Relaxed structures: Pm-3n V3Sb(100) on P42/mnm SnO2(100)

2 cells of V3Sb(100) on 3 of SnO2(100), with [010] along [010]; the film is strained by −1.9% and −3.0% in the plane and +1.4% along its normal. The learned potential PET-MAD placed the film on the substrate, for up to three pairs of terminations. DFT then relaxed up to 6 Å on each side of the interface, with the rest of the substrate held and the rest of the film rigid, and the same atoms of each slab alone.

The strained slab of Pm-3n V3Sb(100) alone (10 Sb and 30 V atoms), relaxed in r2SCAN+rVV10:
40
Lattice="0 4.7519 0 -9.6145 0 0 0 0 25.6" pbc="T T F"
V -6.12 2.99 7.046
V -3.17 2.99 7.046
Sb -7.087 0.614 8.022
Sb -2.202 0.614 8.021
V -4.645 1.821 8.436
V -9.452 1.916 8.438
V -9.452 4.064 8.438
V -4.645 4.159 8.437
V -7.098 2.99 9.431
V -2.191 2.99 9.431
V -8.169 0.614 10.688
V -5.908 0.614 10.749
V -3.381 0.614 10.749
V -1.121 0.614 10.688
Sb -4.645 2.99 10.827
Sb -9.452 2.99 10.87
V -7.032 2.99 12.021
V -2.258 2.99 12.021
Sb -7.047 0.614 13.263
Sb -2.24 0.614 13.263
V -9.451 1.817 13.261
V -4.644 1.817 13.261
V -9.452 4.162 13.262
V -4.645 4.162 13.262
V -7.047 2.991 14.518
V -2.239 2.991 14.518
Sb -9.45 2.987 15.644
Sb -4.643 2.987 15.644
V -8.207 0.613 15.796
V -5.887 0.612 15.798
V -3.399 0.613 15.796
V -1.08 0.612 15.798
V -7.046 2.991 17.012
V -2.239 2.991 17.012
V -9.454 1.976 18.084
V -4.647 1.976 18.084
V -9.454 4.008 18.081
V -4.647 4.008 18.081
Sb -7.05 0.616 18.42
Sb -2.243 0.616 18.42

The interface (48 O, 10 Sb, 24 Sn and 30 V atoms), relaxed in r2SCAN+rVV10:
112
Lattice="0 4.7519 0 -9.6145 0 0 0 0 44.8" pbc="T T F"
O -6.41 1.725 6.618
O -3.206 1.725 6.618
O -0.001 1.725 6.618
Sn -8.013 2.321 7.653
Sn -4.808 2.321 7.653
Sn -1.603 2.321 7.653
O -6.41 3.425 8.512
O -3.205 3.425 8.512
O 0 3.425 8.512
O -8.013 0.973 9.17
O -4.809 0.973 9.17
O -1.604 0.973 9.17
Sn -6.411 0.005 10.054
Sn -3.206 0.005 10.054
Sn -0.001 0.005 10.054
O -8.013 3.822 10.962
O -4.809 3.822 10.962
O -1.604 3.822 10.962
O -6.41 1.451 11.514
O -3.205 1.451 11.514
O 0 1.451 11.514
Sn -8.012 2.376 12.426
Sn -4.807 2.376 12.426
Sn -1.602 2.376 12.426
O -6.41 3.3 13.35
O -3.205 3.3 13.35
O 0 3.3 13.35
O -8.012 0.923 13.879
O -4.807 0.923 13.879
O -1.602 0.923 13.879
Sn -6.41 0 14.802
Sn -3.205 0 14.802
Sn 0 0 14.802
O -8.012 3.828 15.726
O -4.807 3.828 15.726
O -1.602 3.828 15.726
O -6.41 1.452 16.255
O -3.205 1.452 16.255
O 0 1.452 16.255
Sn -8.012 2.376 17.178
Sn -4.807 2.376 17.178
Sn -1.602 2.376 17.178
O -6.41 3.3 18.102
O -3.205 3.3 18.102
O 0 3.3 18.102
O -8.012 0.923 18.631
O -4.807 0.923 18.631
O -1.602 0.923 18.631
Sn -6.41 0 19.554
Sn -3.205 0 19.554
Sn 0 0 19.554
O -8.016 3.834 20.47
O -4.804 3.821 20.483
O -1.603 3.826 20.506
O -6.402 1.397 21.072
O -3.193 1.419 21.067
O -0.019 1.423 21.062
Sn -8.027 2.386 21.873
Sn -4.784 2.371 21.927
Sn -1.614 2.387 21.982
O -6.417 3.326 22.776
O -9.596 3.335 22.888
O -3.225 3.322 22.921
O -4.813 1.03 23.533
O -8.014 1.091 23.477
O -1.597 1.006 23.553
Sn -6.446 0.014 24.134
Sn -9.588 0.027 24.306
Sn -3.243 4.703 24.488
O -7.906 4.013 25.341
O -5.233 3.896 25.442
O -1.067 3.869 25.788
V -2.6 4.059 27.239
Sb -8.735 1.583 27.26
Sb -3.872 1.669 27.283
V -7.497 3.952 27.255
V -5.208 4.008 27.271
V -0.348 3.953 27.476
V -6.316 1.597 28.401
V -1.497 1.586 28.508
V -8.734 0.434 29.79
V -3.939 0.461 29.768
V -8.732 2.756 29.788
V -3.944 2.775 29.793
Sb -6.336 3.978 29.769
Sb -1.551 3.973 29.824
V -6.316 1.603 30.984
V -1.517 1.6 31
Sb -8.73 1.601 32.255
Sb -3.922 1.601 32.255
V -7.502 3.978 32.258
V -5.146 3.975 32.255
V -2.694 3.978 32.258
V -0.339 3.975 32.255
V -6.325 1.602 33.46
V -1.518 1.602 33.46
V -8.73 0.439 34.744
V -3.922 0.439 34.744
V -8.731 2.765 34.745
V -3.924 2.765 34.745
Sb -6.326 3.978 34.682
Sb -1.518 3.978 34.682
V -6.325 1.603 36.023
V -1.518 1.603 36.023
V -7.397 3.978 37.16
V -5.251 3.977 37.158
V -2.59 3.978 37.16
V -0.444 3.977 37.158
Sb -8.729 1.601 37.308
Sb -3.922 1.601 37.308
V -6.327 1.604 38.279
V -1.52 1.604 38.279

The strained slab of Pm-3n V3Sb(100) alone (10 Sb and 30 V atoms), relaxed in r2SCAN+rVV10:
40
Lattice="0 4.7519 0 -9.6145 0 0 0 0 25.6" pbc="T T F"
Sb -8.8 1.619 7.098
Sb -3.955 1.619 7.099
V -7.505 3.995 7.587
V -5.25 3.995 7.587
V -2.63 3.995 7.591
V -0.512 3.995 7.591
V -6.378 1.619 8.515
V -1.571 1.619 8.582
V -8.782 0.475 9.818
V -3.974 0.475 9.819
V -8.782 2.764 9.818
V -3.974 2.763 9.819
Sb -6.378 3.995 9.961
Sb -1.571 3.995 9.989
V -6.378 1.619 11.127
V -1.571 1.619 11.141
Sb -8.783 1.619 12.37
Sb -3.975 1.619 12.37
V -7.554 3.996 12.372
V -5.199 3.994 12.37
V -2.747 3.996 12.372
V -0.391 3.994 12.37
V -6.378 1.62 13.574
V -1.571 1.62 13.574
Sb -6.378 3.997 14.797
Sb -1.571 3.997 14.797
V -8.783 0.457 14.859
V -3.975 0.457 14.859
V -8.784 2.784 14.86
V -3.977 2.784 14.86
V -6.378 1.622 16.137
V -1.57 1.622 16.137
V -7.45 3.996 17.275
V -5.304 3.996 17.272
V -2.643 3.996 17.275
V -0.497 3.996 17.272
Sb -8.782 1.619 17.422
Sb -3.975 1.619 17.422
V -6.38 1.623 18.394
V -1.573 1.623 18.394
